Relaxed structures: YZn3PAs2

Biaxial strain was applied to YZn3PAs2 in the (11-20) plane. Positive strain is tensile. Indices refer to the conventional cell of the ordered crystal (P-6m2). The atoms and the rest of the lattice relaxed, so that the only stress is the imposed one.

YZn3PAs2 (P-6m2), +0.75% biaxial strain in the (11-20) plane, relaxed in LDA (VASP):
{"group": "Amm2", "cell": {"a": 10.368, "b": 4.36, "c": 7.662}, "sites": [["As", "4c", 0.2804, 0, 0.3318], ["P", "2a", 0, 0, 0.0033], ["Y", "2a", 0, 0, 0.3341], ["Zn", "2b", 0.5, 0, 0.3334], ["Zn", "4c", 0.234, 0, 0.9994]]}

YZn3PAs2 (P-6m2), +1.5% biaxial strain in the (11-20) plane, relaxed in LDA (VASP):
{"group": "Amm2", "cell": {"a": 10.445, "b": 4.332, "c": 7.719}, "sites": [["As", "4c", 0.2807, 0, 0.3308], ["P", "2a", 0, 0, 0.006], ["Y", "2a", 0, 0, 0.3346], ["Zn", "2b", 0.5, 0, 0.3332], ["Zn", "4c", 0.2335, 0, 0.999]]}

YZn3PAs2 (P-6m2), +2.25% biaxial strain in the (11-20) plane, relaxed in LDA (VASP):
{"group": "Amm2", "cell": {"a": 10.523, "b": 4.305, "c": 7.776}, "sites": [["As", "4c", 0.281, 0, 0.3299], ["P", "2a", 0, 0, 0.0084], ["Y", "2a", 0, 0, 0.3349], ["Zn", "2b", 0.5, 0, 0.3331], ["Zn", "4c", 0.2327, 0, 0.9986]]}

YZn3PAs2 (P-6m2), +2.25% biaxial strain in the (11-20) plane, other dimensions held, relaxed in LDA (VASP):
{"group": "Amm2", "cell": {"a": 10.523, "b": 4.391, "c": 7.776}, "sites": [["As", "4c", 0.2808, 0, 0.3314], ["P", "2a", 0, 0, 0.005], ["Y", "2a", 0, 0, 0.3346], ["Zn", "2b", 0.5, 0, 0.3335], ["Zn", "4c", 0.2326, 0, 0.9988]]}
